Relaxed structures from a DFT study of the reaction CO2* → CO* + O* on Ir(111) precovered with 3.9 C per nm²

They can include metastable forms and reference structures, such as a clean host or a free molecule. Learned potentials proposed many of the starting structures, and made any amorphous part.

A slab (C4Ir96), relaxed in rev-vdW-DF2 with the first 64 atoms held:
100
Lattice="10.9144 0 0 -5.4572 9.4522 0 0 0 27.5" pbc="T T F"
Ir 1.364 0.788 6
Ir 4.093 0.788 6
Ir 6.822 0.788 6
Ir 9.55 0.788 6
Ir 0 3.151 6
Ir 2.729 3.151 6
Ir 5.457 3.151 6
Ir 8.186 3.151 6
Ir -1.364 5.514 6
Ir 1.364 5.514 6
Ir 4.093 5.514 6
Ir 6.822 5.514 6
Ir -2.729 7.877 6
Ir 0 7.877 6
Ir 2.729 7.877 6
Ir 5.457 7.877 6
Ir 0 0 8.228
Ir 2.729 0 8.228
Ir 5.457 0 8.228
Ir 8.186 0 8.228
Ir -1.364 2.363 8.228
Ir 1.364 2.363 8.228
Ir 4.093 2.363 8.228
Ir 6.822 2.363 8.228
Ir -2.729 4.726 8.228
Ir 0 4.726 8.228
Ir 2.729 4.726 8.228
Ir 5.457 4.726 8.228
Ir -4.093 7.089 8.228
Ir -1.364 7.089 8.228
Ir 1.364 7.089 8.228
Ir 4.093 7.089 8.228
Ir 0 1.575 10.456
Ir 2.729 1.575 10.456
Ir 5.457 1.575 10.456
Ir 8.186 1.575 10.456
Ir -1.364 3.938 10.456
Ir 1.364 3.938 10.456
Ir 4.093 3.938 10.456
Ir 6.822 3.938 10.456
Ir -2.729 6.301 10.456
Ir 0 6.301 10.456
Ir 2.729 6.301 10.456
Ir 5.457 6.301 10.456
Ir -4.093 8.665 10.456
Ir -1.364 8.665 10.456
Ir 1.364 8.665 10.456
Ir 4.093 8.665 10.456
Ir 1.364 0.788 12.684
Ir 4.093 0.788 12.684
Ir 6.822 0.788 12.684
Ir 9.55 0.788 12.684
Ir 0 3.151 12.684
Ir 2.729 3.151 12.684
Ir 5.457 3.151 12.684
Ir 8.186 3.151 12.684
Ir -1.364 5.514 12.684
Ir 1.364 5.514 12.684
Ir 4.093 5.514 12.684
Ir 6.822 5.514 12.684
Ir -2.729 7.877 12.684
Ir 0 7.877 12.684
Ir 2.729 7.877 12.684
Ir 5.457 7.877 12.684
Ir 0.008 0.008 14.917
Ir 2.734 0.003 14.909
Ir 5.467 0.002 14.878
Ir 8.182 -0.001 14.87
Ir 6.837 2.343 14.931
Ir -1.358 2.363 14.915
Ir 1.365 2.36 14.862
Ir 4.09 2.355 14.904
Ir -0.007 4.716 14.904
Ir 2.731 4.71 14.903
Ir 5.474 4.718 14.896
Ir 8.188 4.719 14.867
Ir -4.082 7.077 14.889
Ir -1.345 7.08 14.922
Ir 1.371 7.109 14.909
Ir 4.089 7.096 14.892
Ir -0.005 1.556 17.145
Ir 2.765 1.561 17.133
Ir 8.224 1.601 17.147
Ir -1.33 3.934 17.141
Ir 4.141 3.976 17.085
Ir 0.057 6.291 17.071
Ir 2.746 6.261 17.077
Ir 5.43 6.31 17.074
Ir -4.081 8.597 17.09
Ir 5.426 1.644 17.169
Ir 6.769 3.909 17.169
Ir 1.377 4.018 17.166
Ir -2.728 6.358 17.157
Ir -1.429 8.633 17.163
Ir 4.191 8.61 17.151
Ir 1.376 8.614 17.254
C 5.351 0.046 18.25
C 8.331 0.034 18.244
C 1.391 2.379 18.211
C -2.725 4.729 18.216
